Relaxed structures from a DFT study of the aqueous equilibrium [Co(H2O)6]²⁺ + C3H6NO2⁻ ⇌ [Co(C3H6NO2)(H2O)4]⁺ + 2 H2O; ligand, in any protonation state: L-alaninate

They can include metastable forms and fragments. Learned potentials proposed many of the starting structures.

A dissolved species (3 C, 1 Co, 14 H, 1 N and 6 O atoms, charge +1, quartet), relaxed in B3LYP-D4 in a continuum of water:
25
pbc="F F F"
Co 0.472 -0.199 -0.926
N -1.069 0.175 0.48
C -0.477 0.732 1.716
C -1.349 0.505 2.947
C 0.971 0.222 1.882
O 1.554 -0.21 0.826
O 1.519 0.292 2.997
H -1.813 0.789 0.144
H -1.517 -0.723 0.686
H -0.366 1.818 1.549
H -1.457 -0.572 3.153
H -0.913 0.987 3.833
H -2.351 0.931 2.782
O 0.218 -2.339 -0.767
O 2.207 -0.506 -2.149
O 0.737 1.918 -1.268
O -0.683 -0.244 -2.732
H 0.585 -2.709 0.052
H 0.602 -2.869 -1.484
H 2.076 -0.382 -3.103
H 2.629 -1.376 -2.058
H 0.427 2.242 -2.129
H 0.359 2.525 -0.612
H -0.774 -1.112 -3.158
H -1.586 0.105 -2.661

A dissolved species (3 C, 1 Co, 16 H, 1 N and 7 O atoms, charge +1, quartet), relaxed in B3LYP-D4 in a continuum of water:
28
pbc="F F F"
Co 0.002 0.813 -0.787
N -1.088 -0.799 0.12
C -0.65 -1.649 1.253
C 0.632 -2.404 0.892
C -0.466 -0.857 2.566
O -0.574 -1.508 3.627
O -0.182 0.385 2.509
H -1.272 -1.426 -0.67
H -2.002 -0.398 0.348
H -1.437 -2.391 1.461
H 0.473 -2.993 -0.026
H 0.908 -3.096 1.7
H 1.47 -1.713 0.72
O 0.952 2.428 -1.863
O 1.089 -0.483 -2.078
O -1.551 1.098 -2.228
O -1.12 2.055 0.573
O 1.586 0.98 0.616
H 0.358 3.153 -2.115
H 1.676 2.849 -1.372
H 1.564 -1.202 -1.631
H 1.748 -0.041 -2.638
H -2.458 0.885 -1.954
H -1.424 0.65 -3.08
H -0.915 1.595 1.425
H -0.796 2.964 0.671
H 1.134 0.721 1.46
H 2.342 0.384 0.502

A dissolved species (3 C, 1 Co, 12 H, 1 N and 5 O atoms, charge +1, quartet), relaxed in B3LYP-D4 in a continuum of water:
22
pbc="F F F"
Co 0.965 0.231 -0.501
N -1.122 -0.241 -0.634
C -1.819 0.445 0.474
C -1.901 -0.461 1.706
C -1.057 1.732 0.831
O 0.19 1.77 0.507
O -1.64 2.642 1.437
H -1.453 0.121 -1.531
H -1.347 -1.239 -0.634
H -2.838 0.736 0.173
H -2.411 0.059 2.529
H -0.895 -0.754 2.044
H -2.47 -1.372 1.465
O 1.095 0.069 -2.57
O 1.354 -1.547 0.492
O 2.933 0.943 -0.398
H 0.744 -2.299 0.419
H 1.973 0.096 -2.983
H 3.22 1.255 0.477
H 2.252 -1.913 0.436
H 3.633 0.34 -0.698
H 0.592 -0.615 -3.042

A dissolved species (3 C, 1 Co, 16 H, 1 N and 7 O atoms, charge +1, quartet), relaxed in B3LYP-D4 in a continuum of water:
28
pbc="F F F"
Co -0.641 1.142 -0.787
N 0.268 -0.965 2.015
C 1.461 -1.434 1.257
C 1.678 -2.935 1.424
C 1.289 -1.031 -0.216
O 0.097 -0.874 -0.633
O 2.32 -0.858 -0.902
H 0.059 0.079 1.755
H 0.419 -1.055 3.026
H 2.322 -0.879 1.655
H 0.819 -3.499 1.028
H 2.583 -3.243 0.882
H 1.808 -3.184 2.488
O -0.108 1.465 1.097
O -1.237 0.638 -2.787
O -2.702 0.637 -0.253
O 1.319 1.672 -1.6
O -1.376 3.126 -1.199
H -2.19 0.658 -2.97
H -0.756 1.991 1.586
H -2.328 3.233 -1.04
H -2.858 0.75 0.698
H 1.276 1.942 -2.531
H -2.929 -0.29 -0.432
H 1.857 0.849 -1.59
H -0.936 -0.241 -3.069
H -0.951 3.824 -0.676
H -0.563 -1.517 1.773

A dissolved species (3 C, 1 Co, 16 H, 1 N and 7 O atoms, charge +1, quartet), relaxed in B3LYP-D4 in a continuum of water:
28
pbc="F F F"
Co -0.013 0.81 -0.791
N -1.085 -0.809 0.127
C -0.636 -1.649 1.264
C 0.651 -2.395 0.903
C -0.458 -0.849 2.572
O -0.562 -1.494 3.637
O -0.182 0.395 2.508
H -1.263 -1.441 -0.66
H -2.003 -0.417 0.355
H -1.416 -2.397 1.477
H 0.494 -2.994 -0.008
H 0.937 -3.077 1.716
H 1.482 -1.698 0.721
O 0.912 2.428 -1.882
O 1.083 -0.482 -2.074
O -1.575 1.077 -2.226
O -1.141 2.047 0.571
O 1.574 0.994 0.607
H 0.352 3.211 -2.01
H 1.725 2.762 -1.468
H 1.607 -1.161 -1.618
H 1.698 -0.037 -2.679
H -2.471 0.797 -1.98
H -1.412 0.695 -3.103
H -0.929 1.59 1.423
H -0.825 2.959 0.667
H 1.125 0.735 1.454
H 2.333 0.401 0.494

A dissolved species with 12 outer waters (3 C, 1 Co, 38 H, 1 N and 18 O atoms, charge +1, quartet), relaxed in B3LYP-D4 in a continuum of water:
61
pbc="F F F"
Co -0.078 0.21 -0.121
N -1.403 0.576 1.495
C -0.709 1.319 2.566
C -1.347 1.121 3.938
C 0.795 0.998 2.533
O 1.278 0.607 1.416
O 1.489 1.165 3.559
H -2.25 1.075 1.206
H -1.723 -0.326 1.857
H -0.758 2.388 2.296
H -1.283 0.066 4.247
H -0.848 1.737 4.699
H -2.408 1.41 3.9
O 0.185 -1.888 0.357
O 1.426 0.011 -1.664
O -0.153 2.355 -0.578
O -1.566 -0.266 -1.577
H 0.977 -2.006 0.937
H 0.357 -2.479 -0.415
H 1.871 0.879 -1.804
H 2.138 -0.632 -1.422
H -0.902 2.537 -1.193
H 0.672 2.625 -1.032
H -1.199 -0.838 -2.296
H -2.363 -0.717 -1.193
O 3.187 -1.953 -0.961
H 3.114 -2.078 0.019
H 4.132 -1.959 -1.173
O 2.455 2.539 -1.554
H 3.042 2.272 -0.8
H 3.007 3.026 -2.182
O -2.457 2.299 -2.009
H -2.706 2.63 -2.902
H -2.214 1.351 -2.11
O 3.727 1.46 0.601
H 4.215 0.688 0.277
H 2.885 1.087 0.967
O -3.172 3.341 -4.474
H -2.492 3.206 -5.153
H -3.969 2.929 -4.845
O -2.185 -2.589 1.562
H -1.294 -2.46 1.155
H -2.292 -3.546 1.664
O 1.015 -3.433 -1.762
H 1.075 -4.397 -1.689
H 1.924 -3.086 -1.604
O -3.696 -1.277 -0.27
H -4.336 -1.857 -0.708
H -3.245 -1.83 0.42
O 2.571 -2.294 1.671
H 2.967 -1.65 2.319
H 2.738 -3.176 2.035
O 3.635 -0.498 3.404
H 4.355 -0.04 2.943
H 2.912 0.179 3.474
O -0.07 -1.52 -3.472
H 0.564 -0.873 -3.095
H 0.211 -2.353 -3.036
O -4.109 1.513 0.161
H -4.063 0.544 0.027
H -3.625 1.882 -0.608
